Relaxed structures from a DFT study of the reaction Si2H6(g) → SiH3* + SiH3* (dissociative adsorption; the two halves go to facing atoms of two dimer rows) at whichever two nearby dimer atoms give the lowest path (bare Si and bare Si) on clean Si(001)-2×1, strained by +3.0% in its plane

They can include metastable forms and reference structures, such as a clean host or a free molecule. Learned potentials proposed many of the starting structures, and made any amorphous part.

A slab (H38Si114), relaxed in r2SCAN+rVV10 with the first 64 atoms held:
152
Lattice="15.836 0 0 0 15.836 0 0 0 27.5" pbc="T T F"
H 1.98 0.826 6
H 5.939 0.826 6
H 9.898 0.826 6
H 13.857 0.826 6
H 1.98 3.134 6
H 5.939 3.134 6
H 9.898 3.134 6
H 13.857 3.134 6
H 1.98 4.785 6
H 5.939 4.785 6
H 9.898 4.785 6
H 13.857 4.785 6
H 1.98 7.093 6
H 5.939 7.093 6
H 9.898 7.093 6
H 13.857 7.093 6
H 1.98 8.743 6
H 5.939 8.743 6
H 9.898 8.743 6
H 13.857 8.743 6
H 1.98 11.052 6
H 5.939 11.052 6
H 9.898 11.052 6
H 13.857 11.052 6
H 1.98 12.703 6
H 5.939 12.703 6
H 9.898 12.703 6
H 13.857 12.703 6
H 1.98 15.011 6
H 5.939 15.011 6
H 9.898 15.011 6
H 13.857 15.011 6
Si 1.98 1.98 6.942
Si 5.939 1.98 6.942
Si 9.898 1.98 6.942
Si 13.857 1.98 6.942
Si 1.98 5.939 6.942
Si 5.939 5.939 6.942
Si 9.898 5.939 6.942
Si 13.857 5.939 6.942
Si 1.98 9.898 6.942
Si 5.939 9.898 6.942
Si 9.898 9.898 6.942
Si 13.857 9.898 6.942
Si 1.98 13.857 6.942
Si 5.939 13.857 6.942
Si 9.898 13.857 6.942
Si 13.857 13.857 6.942
Si 0 1.98 8.273
Si 3.959 1.98 8.273
Si 7.918 1.98 8.273
Si 11.877 1.98 8.273
Si 0 5.939 8.273
Si 3.959 5.939 8.273
Si 7.918 5.939 8.273
Si 11.877 5.939 8.273
Si 0 9.898 8.273
Si 3.959 9.898 8.273
Si 7.918 9.898 8.273
Si 11.877 9.898 8.273
Si 0 13.857 8.273
Si 3.959 13.857 8.273
Si 7.918 13.857 8.273
Si 11.877 13.857 8.273
Si 4.02 0 9.598
Si 7.904 0 9.602
Si 11.933 0 9.6
Si 15.821 0 9.603
Si 3.973 3.96 9.603
Si 7.86 3.961 9.599
Si 11.889 3.96 9.603
Si 15.773 3.959 9.597
Si 4.021 7.918 9.594
Si 7.907 7.918 9.602
Si 11.941 7.917 9.594
Si 15.82 7.919 9.601
Si 3.974 11.876 9.604
Si 7.861 11.875 9.599
Si 11.893 11.877 9.601
Si 15.775 11.876 9.598
Si 2.013 0 10.821
Si 9.926 0.001 10.828
Si 1.943 3.962 10.821
Si 9.865 3.969 10.828
Si 2.013 7.92 10.813
Si 9.936 7.918 10.817
Si 1.946 11.873 10.824
Si 9.87 11.872 10.823
Si 5.966 0 11.036
Si 13.881 -0.001 11.036
Si 5.912 3.961 11.036
Si 13.828 3.962 11.035
Si 5.964 7.918 11.03
Si 13.883 7.919 11.034
Si 5.914 11.874 11.036
Si 13.83 11.872 11.036
Si 1.979 1.981 12.107
Si 9.893 1.984 12.11
Si 1.975 5.945 12.099
Si 9.903 5.945 12.109
Si 1.982 9.891 12.109
Si 9.911 9.897 12.1
Si 1.979 13.856 12.106
Si 9.894 13.854 12.108
Si 5.94 1.981 12.421
Si 13.854 1.981 12.42
Si 5.938 5.944 12.419
Si 13.842 5.942 12.423
Si 5.945 9.89 12.42
Si 13.845 9.894 12.424
Si 5.942 13.854 12.422
Si 13.854 13.853 12.421
Si 3.832 1.884 13.622
Si 11.747 1.897 13.619
Si 0.126 2.078 13.623
Si 8.044 2.085 13.628
Si 0.119 5.845 13.616
Si 8.057 5.867 13.602
Si 3.825 6.046 13.614
Si 11.744 6.068 13.643
Si 3.835 9.789 13.628
Si 11.745 9.769 13.643
Si 0.122 9.988 13.621
Si 8.072 9.974 13.588
Si 8.046 13.743 13.629
Si 0.127 13.755 13.623
Si 11.745 13.934 13.618
Si 3.833 13.952 13.62
Si 1.007 -0.001 14.333
Si 2.952 3.966 14.325
Si 10.877 3.989 14.321
Si 1.002 7.915 14.339
Si 10.867 11.844 14.323
Si 2.955 11.87 14.33
Si 8.911 15.833 14.332
Si 8.879 7.922 14.494
Si 11.134 15.834 14.936
Si 3.232 0 14.972
Si 0.729 3.965 14.969
Si 8.651 3.983 14.959
Si 3.236 7.913 15.002
Si 8.639 11.847 14.971
Si 0.73 11.87 14.972
Si 11.214 7.918 15.106
H 6.13 8.91 15.801
H 5.631 5.264 16.017
H 8.288 7.864 16.17
Si 6.868 8.091 16.786
Si 5.97 5.983 17.269
H 7.204 8.896 17.986
H 6.971 5.222 18.052
H 4.748 6.205 18.079

A slab (H38Si114), relaxed in r2SCAN+rVV10 with the first 64 atoms held:
152
Lattice="15.836 0 0 0 15.836 0 0 0 27.5" pbc="T T F"
H 1.98 0.826 6
H 5.939 0.826 6
H 9.898 0.826 6
H 13.857 0.826 6
H 1.98 3.134 6
H 5.939 3.134 6
H 9.898 3.134 6
H 13.857 3.134 6
H 1.98 4.785 6
H 5.939 4.785 6
H 9.898 4.785 6
H 13.857 4.785 6
H 1.98 7.093 6
H 5.939 7.093 6
H 9.898 7.093 6
H 13.857 7.093 6
H 1.98 8.743 6
H 5.939 8.743 6
H 9.898 8.743 6
H 13.857 8.743 6
H 1.98 11.052 6
H 5.939 11.052 6
H 9.898 11.052 6
H 13.857 11.052 6
H 1.98 12.703 6
H 5.939 12.703 6
H 9.898 12.703 6
H 13.857 12.703 6
H 1.98 15.011 6
H 5.939 15.011 6
H 9.898 15.011 6
H 13.857 15.011 6
Si 1.98 1.98 6.942
Si 5.939 1.98 6.942
Si 9.898 1.98 6.942
Si 13.857 1.98 6.942
Si 1.98 5.939 6.942
Si 5.939 5.939 6.942
Si 9.898 5.939 6.942
Si 13.857 5.939 6.942
Si 1.98 9.898 6.942
Si 5.939 9.898 6.942
Si 9.898 9.898 6.942
Si 13.857 9.898 6.942
Si 1.98 13.857 6.942
Si 5.939 13.857 6.942
Si 9.898 13.857 6.942
Si 13.857 13.857 6.942
Si 0 1.98 8.273
Si 3.959 1.98 8.273
Si 7.918 1.98 8.273
Si 11.877 1.98 8.273
Si 0 5.939 8.273
Si 3.959 5.939 8.273
Si 7.918 5.939 8.273
Si 11.877 5.939 8.273
Si 0 9.898 8.273
Si 3.959 9.898 8.273
Si 7.918 9.898 8.273
Si 11.877 9.898 8.273
Si 0 13.857 8.273
Si 3.959 13.857 8.273
Si 7.918 13.857 8.273
Si 11.877 13.857 8.273
Si 4.022 -0.001 9.597
Si 7.906 -0.001 9.604
Si 15.823 -0.001 9.603
Si 3.974 3.959 9.602
Si 7.862 3.959 9.6
Si 11.891 3.959 9.601
Si 15.776 3.959 9.598
Si 4.02 7.92 9.598
Si 7.903 7.918 9.602
Si 11.934 7.92 9.599
Si 15.821 7.92 9.604
Si 3.975 11.876 9.601
Si 7.854 11.878 9.594
Si 11.888 11.877 9.602
Si 15.774 11.877 9.593
Si 11.935 15.834 9.6
Si 1.947 3.959 10.822
Si 9.869 3.958 10.827
Si 2.014 7.922 10.824
Si 9.926 7.923 10.824
Si 1.945 11.875 10.813
Si 9.858 11.877 10.817
Si 2.016 15.833 10.821
Si 9.93 15.826 10.829
Si 5.913 3.959 11.036
Si 13.829 3.959 11.035
Si 5.966 7.923 11.036
Si 13.881 7.921 11.037
Si 5.911 11.876 11.034
Si 13.831 11.877 11.029
Si 5.967 15.832 11.035
Si 13.883 15.834 11.036
Si 1.981 1.978 12.107
Si 9.902 1.976 12.11
Si 1.98 5.94 12.106
Si 9.901 5.94 12.108
Si 1.977 9.904 12.109
Si 9.886 9.9 12.102
Si 1.984 13.849 12.099
Si 9.893 13.85 12.11
Si 5.94 1.977 12.419
Si 13.855 1.978 12.421
Si 5.941 5.942 12.421
Si 13.854 5.94 12.421
Si 5.95 9.902 12.425
Si 13.852 9.905 12.421
Si 5.952 13.853 12.423
Si 13.857 13.851 12.419
Si 3.833 1.879 13.623
Si 11.752 1.873 13.629
Si 0.127 2.074 13.62
Si 8.048 2.063 13.618
Si 0.127 5.844 13.619
Si 8.05 5.857 13.619
Si 3.832 6.041 13.622
Si 11.751 6.047 13.627
Si 3.837 9.807 13.622
Si 11.727 9.823 13.591
Si 0.123 10.006 13.629
Si 8.051 10.026 13.643
Si 0.134 13.75 13.614
Si 8.05 13.727 13.643
Si 3.838 13.949 13.616
Si 11.739 13.928 13.604
Si 2.955 3.959 14.331
Si 10.883 3.96 14.331
Si 1.005 7.926 14.329
Si 8.924 7.948 14.323
Si 2.955 11.879 14.34
Si 1.008 15.828 14.325
Si 8.917 15.807 14.319
Si 10.916 11.874 14.496
Si 8.66 3.959 14.94
Si 0.731 3.959 14.966
Si 3.229 7.925 14.973
Si 11.152 7.946 14.96
Si 0.721 11.883 15.002
Si 3.23 15.829 14.97
Si 11.143 15.811 14.957
Si 8.581 11.878 15.107
H 13.639 10.79 15.929
H 14.171 14.461 16.021
H 11.518 11.939 16.176
Si 12.899 11.674 16.856
Si 13.863 13.763 17.292
H 12.489 10.929 18.072
H 15.106 13.526 18.065
H 12.902 14.553 18.098

A slab (H38Si114), relaxed in r2SCAN+rVV10 with the first 64 atoms held:
152
Lattice="15.836 0 0 0 15.836 0 0 0 27.5" pbc="T T F"
H 1.98 0.826 6
H 5.939 0.826 6
H 9.898 0.826 6
H 13.857 0.826 6
H 1.98 3.134 6
H 5.939 3.134 6
H 9.898 3.134 6
H 13.857 3.134 6
H 1.98 4.785 6
H 5.939 4.785 6
H 9.898 4.785 6
H 13.857 4.785 6
H 1.98 7.093 6
H 5.939 7.093 6
H 9.898 7.093 6
H 13.857 7.093 6
H 1.98 8.743 6
H 5.939 8.743 6
H 9.898 8.743 6
H 13.857 8.743 6
H 1.98 11.052 6
H 5.939 11.052 6
H 9.898 11.052 6
H 13.857 11.052 6
H 1.98 12.703 6
H 5.939 12.703 6
H 9.898 12.703 6
H 13.857 12.703 6
H 1.98 15.011 6
H 5.939 15.011 6
H 9.898 15.011 6
H 13.857 15.011 6
Si 1.98 1.98 6.942
Si 5.939 1.98 6.942
Si 9.898 1.98 6.942
Si 13.857 1.98 6.942
Si 1.98 5.939 6.942
Si 5.939 5.939 6.942
Si 9.898 5.939 6.942
Si 13.857 5.939 6.942
Si 1.98 9.898 6.942
Si 5.939 9.898 6.942
Si 9.898 9.898 6.942
Si 13.857 9.898 6.942
Si 1.98 13.857 6.942
Si 5.939 13.857 6.942
Si 9.898 13.857 6.942
Si 13.857 13.857 6.942
Si 0 1.98 8.273
Si 3.959 1.98 8.273
Si 7.918 1.98 8.273
Si 11.877 1.98 8.273
Si 0 5.939 8.273
Si 3.959 5.939 8.273
Si 7.918 5.939 8.273
Si 11.877 5.939 8.273
Si 0 9.898 8.273
Si 3.959 9.898 8.273
Si 7.918 9.898 8.273
Si 11.877 9.898 8.273
Si 0 13.857 8.273
Si 3.959 13.857 8.273
Si 7.918 13.857 8.273
Si 11.877 13.857 8.273
Si 4.007 -0.001 9.602
Si 7.906 -0.001 9.603
Si 11.925 -0.001 9.595
Si 3.97 3.958 9.605
Si 7.862 3.959 9.594
Si 11.894 3.959 9.6
Si 15.783 3.959 9.599
Si 4.004 7.92 9.604
Si 7.905 7.919 9.604
Si 11.926 7.92 9.597
Si 15.82 7.921 9.605
Si 3.98 11.877 9.597
Si 7.868 11.877 9.595
Si 11.891 11.877 9.599
Si 15.786 11.877 9.594
Si 15.821 15.834 9.605
Si 2.005 0.003 10.847
Si 1.948 3.958 10.837
Si 9.869 3.959 10.817
Si 9.924 7.928 10.84
Si 1.96 11.877 10.82
Si 9.87 11.875 10.829
Si 9.924 15.826 10.839
Si 2.001 7.918 10.85
Si 5.963 0.008 11.022
Si 13.873 0.006 11.018
Si 5.916 3.959 11.027
Si 13.834 3.96 11.03
Si 5.961 7.911 11.023
Si 13.874 7.913 11.022
Si 5.921 11.878 11.021
Si 13.837 11.876 11.021
Si 1.978 1.982 12.126
Si 9.899 1.984 12.107
Si 1.974 5.934 12.123
Si 9.898 5.933 12.106
Si 1.984 9.917 12.115
Si 9.925 9.907 12.126
Si 1.991 13.839 12.107
Si 9.926 13.845 12.123
Si 5.939 1.984 12.412
Si 13.863 1.978 12.412
Si 5.938 5.934 12.413
Si 13.863 5.938 12.414
Si 5.935 9.896 12.393
Si 13.833 9.891 12.395
Si 5.937 13.86 12.393
Si 13.832 13.866 12.388
Si 3.842 1.894 13.621
Si 11.761 1.885 13.613
Si 0.119 2.088 13.635
Si 8.044 2.077 13.612
Si 0.121 5.828 13.632
Si 8.044 5.842 13.611
Si 3.837 6.016 13.616
Si 11.759 6.033 13.613
Si 3.851 9.813 13.611
Si 0.096 9.922 13.58
Si 11.753 9.867 13.625
Si 8.02 9.953 13.613
Si 0.1 13.841 13.561
Si 8.023 13.803 13.609
Si 11.753 13.887 13.623
Si 3.854 13.954 13.613
Si 1.023 0.032 14.306
Si 8.935 0.007 14.326
Si 2.945 3.952 14.306
Si 10.884 3.959 14.328
Si 1.015 7.888 14.303
Si 8.931 7.913 14.327
Si 3.141 11.886 14.408
Si 0.783 11.888 14.744
Si 8.75 11.879 14.766
Si 11.168 11.877 14.769
Si 8.656 3.96 14.941
Si 3.237 7.916 14.948
Si 11.158 7.939 14.906
Si 11.162 15.815 14.906
Si 3.256 0.004 14.976
Si 0.721 3.958 15.011
H 11.638 11.878 16.185
H 14.474 11.797 17.015
Si 0.117 11.984 16.984
H 0.095 15.144 17.059
H 0.749 10.877 17.751
Si 0.67 14.062 17.907
H 2.143 14.23 17.943
H 0.119 14.194 19.28

A slab (H38Si114, net moment 2 μB), relaxed in r2SCAN+rVV10 with the first 64 atoms held:
152
Lattice="15.836 0 0 0 15.836 0 0 0 27.5" pbc="T T F"
H 1.98 0.826 6
H 5.939 0.826 6
H 9.898 0.826 6
H 13.857 0.826 6
H 1.98 3.134 6
H 5.939 3.134 6
H 9.898 3.134 6
H 13.857 3.134 6
H 1.98 4.785 6
H 5.939 4.785 6
H 9.898 4.785 6
H 13.857 4.785 6
H 1.98 7.093 6
H 5.939 7.093 6
H 9.898 7.093 6
H 13.857 7.093 6
H 1.98 8.743 6
H 5.939 8.743 6
H 9.898 8.743 6
H 13.857 8.743 6
H 1.98 11.052 6
H 5.939 11.052 6
H 9.898 11.052 6
H 13.857 11.052 6
H 1.98 12.703 6
H 5.939 12.703 6
H 9.898 12.703 6
H 13.857 12.703 6
H 1.98 15.011 6
H 5.939 15.011 6
H 9.898 15.011 6
H 13.857 15.011 6
Si 1.98 1.98 6.942
Si 5.939 1.98 6.942
Si 9.898 1.98 6.942
Si 13.857 1.98 6.942
Si 1.98 5.939 6.942
Si 5.939 5.939 6.942
Si 9.898 5.939 6.942
Si 13.857 5.939 6.942
Si 1.98 9.898 6.942
Si 5.939 9.898 6.942
Si 9.898 9.898 6.942
Si 13.857 9.898 6.942
Si 1.98 13.857 6.942
Si 5.939 13.857 6.942
Si 9.898 13.857 6.942
Si 13.857 13.857 6.942
Si 0 1.98 8.273
Si 3.959 1.98 8.273
Si 7.918 1.98 8.273
Si 11.877 1.98 8.273
Si 0 5.939 8.273
Si 3.959 5.939 8.273
Si 7.918 5.939 8.273
Si 11.877 5.939 8.273
Si 0 9.898 8.273
Si 3.959 9.898 8.273
Si 7.918 9.898 8.273
Si 11.877 9.898 8.273
Si 0 13.857 8.273
Si 3.959 13.857 8.273
Si 7.918 13.857 8.273
Si 11.877 13.857 8.273
Si 4.007 0 9.602
Si 7.904 0 9.604
Si 11.926 -0.001 9.599
Si 15.82 0 9.604
Si 3.973 3.958 9.603
Si 7.861 3.959 9.594
Si 11.892 3.959 9.601
Si 15.778 3.959 9.596
Si 4.005 7.918 9.603
Si 7.903 7.918 9.605
Si 11.927 7.919 9.6
Si 15.82 7.918 9.604
Si 3.981 11.877 9.597
Si 7.868 11.877 9.593
Si 11.897 11.877 9.596
Si 15.789 11.877 9.597
Si 2.003 0 10.841
Si 1.946 3.957 10.823
Si 9.866 3.959 10.819
Si 2.001 7.919 10.845
Si 9.923 7.925 10.839
Si 1.964 11.876 10.823
Si 9.876 11.877 10.818
Si 9.923 15.829 10.839
Si 5.96 0.008 11.026
Si 13.875 0.006 11.024
Si 5.917 3.958 11.03
Si 13.833 3.958 11.033
Si 5.959 7.911 11.027
Si 13.875 7.913 11.026
Si 5.923 11.877 11.022
Si 13.84 11.877 11.023
Si 1.975 1.984 12.117
Si 9.897 1.984 12.111
Si 1.973 5.93 12.114
Si 9.897 5.933 12.11
Si 1.994 9.909 12.116
Si 9.926 9.911 12.114
Si 2.001 13.846 12.107
Si 9.926 13.843 12.113
Si 5.943 1.984 12.418
Si 13.861 1.98 12.419
Si 5.944 5.933 12.418
Si 13.86 5.936 12.419
Si 5.93 9.896 12.398
Si 13.839 9.892 12.401
Si 5.93 13.86 12.397
Si 13.839 13.864 12.398
Si 3.839 1.895 13.62
Si 11.756 1.89 13.621
Si 0.124 2.084 13.636
Si 8.047 2.087 13.628
Si 0.124 5.827 13.632
Si 8.048 5.831 13.627
Si 3.837 6.013 13.615
Si 11.756 6.028 13.621
Si 3.839 9.841 13.615
Si 0.109 9.933 13.583
Si 8.03 9.938 13.595
Si 11.748 9.86 13.622
Si 0.115 13.824 13.568
Si 8.03 13.817 13.594
Si 3.839 13.925 13.61
Si 11.749 13.894 13.621
Si 1.027 0.022 14.319
Si 8.95 0.021 14.326
Si 2.945 3.953 14.334
Si 10.869 3.959 14.339
Si 1.017 7.892 14.315
Si 8.951 7.898 14.324
Si 3.189 11.885 14.592
Si 8.769 11.878 14.726
Si 0.805 11.883 14.772
Si 11.177 11.878 14.767
Si 3.24 7.922 14.915
Si 11.168 7.936 14.924
Si 3.256 15.831 14.942
Si 11.168 15.817 14.924
Si 0.718 3.956 15.003
Si 8.643 3.959 14.991
H 11.627 11.878 16.19
H 14.349 11.788 16.906
Si 15.828 11.967 16.963
H 15.772 15.122 17.07
H 0.569 10.854 17.764
Si 0.503 14.038 17.922
H 1.974 14.22 17.99
H 15.758 14.156 19.283

A slab (H38Si114), relaxed in r2SCAN+rVV10 with the first 64 atoms held:
152
Lattice="15.836 0 0 0 15.836 0 0 0 27.5" pbc="T T F"
H 1.98 0.826 6
H 5.939 0.826 6
H 9.898 0.826 6
H 13.857 0.826 6
H 1.98 3.134 6
H 5.939 3.134 6
H 9.898 3.134 6
H 13.857 3.134 6
H 1.98 4.785 6
H 5.939 4.785 6
H 9.898 4.785 6
H 13.857 4.785 6
H 1.98 7.093 6
H 5.939 7.093 6
H 9.898 7.093 6
H 13.857 7.093 6
H 1.98 8.743 6
H 5.939 8.743 6
H 9.898 8.743 6
H 13.857 8.743 6
H 1.98 11.052 6
H 5.939 11.052 6
H 9.898 11.052 6
H 13.857 11.052 6
H 1.98 12.703 6
H 5.939 12.703 6
H 9.898 12.703 6
H 13.857 12.703 6
H 1.98 15.011 6
H 5.939 15.011 6
H 9.898 15.011 6
H 13.857 15.011 6
Si 1.98 1.98 6.942
Si 5.939 1.98 6.942
Si 9.898 1.98 6.942
Si 13.857 1.98 6.942
Si 1.98 5.939 6.942
Si 5.939 5.939 6.942
Si 9.898 5.939 6.942
Si 13.857 5.939 6.942
Si 1.98 9.898 6.942
Si 5.939 9.898 6.942
Si 9.898 9.898 6.942
Si 13.857 9.898 6.942
Si 1.98 13.857 6.942
Si 5.939 13.857 6.942
Si 9.898 13.857 6.942
Si 13.857 13.857 6.942
Si 0 1.98 8.273
Si 3.959 1.98 8.273
Si 7.918 1.98 8.273
Si 11.877 1.98 8.273
Si 0 5.939 8.273
Si 3.959 5.939 8.273
Si 7.918 5.939 8.273
Si 11.877 5.939 8.273
Si 0 9.898 8.273
Si 3.959 9.898 8.273
Si 7.918 9.898 8.273
Si 11.877 9.898 8.273
Si 0 13.857 8.273
Si 3.959 13.857 8.273
Si 7.918 13.857 8.273
Si 11.877 13.857 8.273
Si 11.916 0.002 9.6
Si 15.797 0.002 9.599
Si 3.979 3.963 9.601
Si 7.891 3.963 9.601
Si 11.909 3.958 9.606
Si 15.793 3.956 9.601
Si 3.998 7.922 9.597
Si 7.881 7.923 9.592
Si 11.917 7.915 9.592
Si 15.815 7.915 9.601
Si 3.995 11.874 9.597
Si 7.876 11.873 9.597
Si 11.9 11.879 9.605
Si 15.809 11.881 9.604
Si 3.985 15.831 9.604
Si 7.895 15.832 9.6
Si 1.964 3.962 10.838
Si 9.899 3.972 10.848
Si 1.995 7.918 10.837
Si 9.899 7.929 10.806
Si 1.992 11.877 10.837
Si 9.879 11.867 10.835
Si 1.967 15.833 10.837
Si 9.91 15.827 10.838
Si 13.857 0.011 11.036
Si 13.851 3.949 11.04
Si 5.936 3.971 11.011
Si 5.942 7.936 11.026
Si 13.865 7.907 11.017
Si 5.936 11.862 11.029
Si 13.855 11.887 11.022
Si 5.942 15.818 11.017
Si 1.939 1.979 12.111
Si 9.936 1.977 12.122
Si 1.981 5.941 12.126
Si 9.915 5.964 12.098
Si 2.023 9.897 12.115
Si 9.874 9.89 12.095
Si 9.895 13.848 12.121
Si 1.981 13.855 12.127
Si 5.941 1.979 12.36
Si 13.861 1.977 12.447
Si 13.85 5.937 12.412
Si 5.935 5.952 12.392
Si 5.94 9.898 12.44
Si 13.847 9.895 12.374
Si 5.945 13.841 12.409
Si 13.854 13.862 12.412
Si 0.139 1.979 13.641
Si 3.857 1.979 13.573
Si 8.022 1.971 13.584
Si 11.75 1.963 13.645
Si 0.107 5.838 13.627
Si 11.74 5.927 13.601
Si 3.853 6.049 13.627
Si 8.037 6.021 13.582
Si 11.752 9.847 13.576
Si 0.104 9.897 13.58
Si 3.829 9.896 13.642
Si 8.068 9.933 13.611
Si 3.856 13.749 13.625
Si 8.035 13.732 13.635
Si 11.758 13.937 13.624
Si 0.11 13.956 13.63
Si 2.909 4.005 14.29
Si 8.983 3.995 14.287
Si 1.062 7.876 14.3
Si 1.064 11.917 14.305
Si 10.84 11.881 14.327
Si 2.91 15.79 14.296
Si 8.971 15.777 14.308
Si 11.191 3.963 14.822
Si 11.109 7.903 14.789
Si 8.694 7.958 14.796
Si 0.699 0.029 14.908
Si 11.18 0.013 14.91
Si 0.7 3.931 14.908
Si 3.274 7.951 14.923
Si 3.28 11.846 14.916
Si 8.619 11.836 14.954
H 13.471 7.941 16.869
H 6.366 8.053 16.918
Si 7.842 7.877 16.973
Si 11.988 8.026 16.953
H 8.149 6.559 17.588
H 11.619 9.326 17.57
H 11.489 6.917 17.806
H 8.435 8.952 17.807

A slab (H38Si114), relaxed in r2SCAN+rVV10 with the first 64 atoms held:
152
Lattice="15.836 0 0 0 15.836 0 0 0 27.5" pbc="T T F"
H 1.98 0.826 6
H 5.939 0.826 6
H 9.898 0.826 6
H 13.857 0.826 6
H 1.98 3.134 6
H 5.939 3.134 6
H 9.898 3.134 6
H 13.857 3.134 6
H 1.98 4.785 6
H 5.939 4.785 6
H 9.898 4.785 6
H 13.857 4.785 6
H 1.98 7.093 6
H 5.939 7.093 6
H 9.898 7.093 6
H 13.857 7.093 6
H 1.98 8.743 6
H 5.939 8.743 6
H 9.898 8.743 6
H 13.857 8.743 6
H 1.98 11.052 6
H 5.939 11.052 6
H 9.898 11.052 6
H 13.857 11.052 6
H 1.98 12.703 6
H 5.939 12.703 6
H 9.898 12.703 6
H 13.857 12.703 6
H 1.98 15.011 6
H 5.939 15.011 6
H 9.898 15.011 6
H 13.857 15.011 6
Si 1.98 1.98 6.942
Si 5.939 1.98 6.942
Si 9.898 1.98 6.942
Si 13.857 1.98 6.942
Si 1.98 5.939 6.942
Si 5.939 5.939 6.942
Si 9.898 5.939 6.942
Si 13.857 5.939 6.942
Si 1.98 9.898 6.942
Si 5.939 9.898 6.942
Si 9.898 9.898 6.942
Si 13.857 9.898 6.942
Si 1.98 13.857 6.942
Si 5.939 13.857 6.942
Si 9.898 13.857 6.942
Si 13.857 13.857 6.942
Si 0 1.98 8.273
Si 3.959 1.98 8.273
Si 7.918 1.98 8.273
Si 11.877 1.98 8.273
Si 0 5.939 8.273
Si 3.959 5.939 8.273
Si 7.918 5.939 8.273
Si 11.877 5.939 8.273
Si 0 9.898 8.273
Si 3.959 9.898 8.273
Si 7.918 9.898 8.273
Si 11.877 9.898 8.273
Si 0 13.857 8.273
Si 3.959 13.857 8.273
Si 7.918 13.857 8.273
Si 11.877 13.857 8.273
Si 7.896 -0.001 9.602
Si 11.925 0.001 9.593
Si 15.803 0.002 9.597
Si 3.978 3.962 9.601
Si 7.874 3.962 9.596
Si 11.899 3.957 9.606
Si 15.79 3.956 9.602
Si 4.005 7.92 9.601
Si 7.887 7.919 9.598
Si 11.922 7.916 9.588
Si 15.821 7.916 9.601
Si 3.993 11.875 9.595
Si 7.875 11.874 9.598
Si 11.899 11.879 9.605
Si 15.806 11.881 9.608
Si 3.991 15.834 9.607
Si 1.971 -0.001 10.837
Si 9.922 0.001 10.821
Si 1.961 3.96 10.837
Si 9.877 3.963 10.835
Si 1.999 7.916 10.839
Si 9.913 7.917 10.81
Si 1.99 11.879 10.838
Si 9.879 11.872 10.837
Si 13.863 0.007 11.03
Si 13.842 3.946 11.037
Si 5.926 3.97 11.018
Si 5.948 7.925 11.038
Si 13.869 7.911 11.011
Si 5.932 11.866 11.026
Si 13.849 11.889 11.03
Si 5.948 15.831 11.029
Si 1.937 1.98 12.113
Si 9.901 1.976 12.112
Si 1.979 5.938 12.127
Si 9.873 5.947 12.096
Si 2.02 9.898 12.116
Si 9.874 9.887 12.099
Si 1.979 13.857 12.127
Si 9.9 13.86 12.11
Si 5.958 1.988 12.387
Si 13.864 1.97 12.44
Si 5.951 5.939 12.414
Si 13.857 5.938 12.401
Si 5.934 9.9 12.433
Si 13.842 9.892 12.38
Si 5.943 13.847 12.405
Si 13.846 13.87 12.421
Si 11.75 1.871 13.631
Si 0.138 1.978 13.646
Si 3.858 1.985 13.576
Si 8.042 2.075 13.621
Si 0.107 5.834 13.63
Si 8.06 5.908 13.608
Si 3.856 6.037 13.626
Si 11.745 5.982 13.582
Si 11.743 9.847 13.586
Si 0.103 9.897 13.581
Si 3.828 9.897 13.641
Si 8.055 9.926 13.605
Si 3.855 13.756 13.624
Si 8.038 13.767 13.615
Si 0.108 13.962 13.632
Si 11.743 13.966 13.634
Si 8.919 0.003 14.336
Si 10.844 3.936 14.322
Si 2.895 4.002 14.301
Si 1.058 7.874 14.299
Si 1.06 11.921 14.302
Si 10.846 11.896 14.326
Si 2.908 15.798 14.299
Si 8.631 7.917 14.772
Si 11.048 7.912 14.8
Si 0.696 0.031 14.918
Si 0.682 3.929 14.924
Si 8.627 3.985 14.92
Si 3.27 7.946 14.909
Si 3.276 11.849 14.909
Si 8.626 11.853 14.905
Si 11.143 0.003 14.992
H 13.463 7.851 16.811
Si 11.982 7.916 16.943
H 6.342 8.027 16.933
Si 7.826 7.923 16.97
H 8.208 6.668 17.666
H 11.516 6.739 17.72
H 8.377 9.082 17.718
H 11.618 9.161 17.667
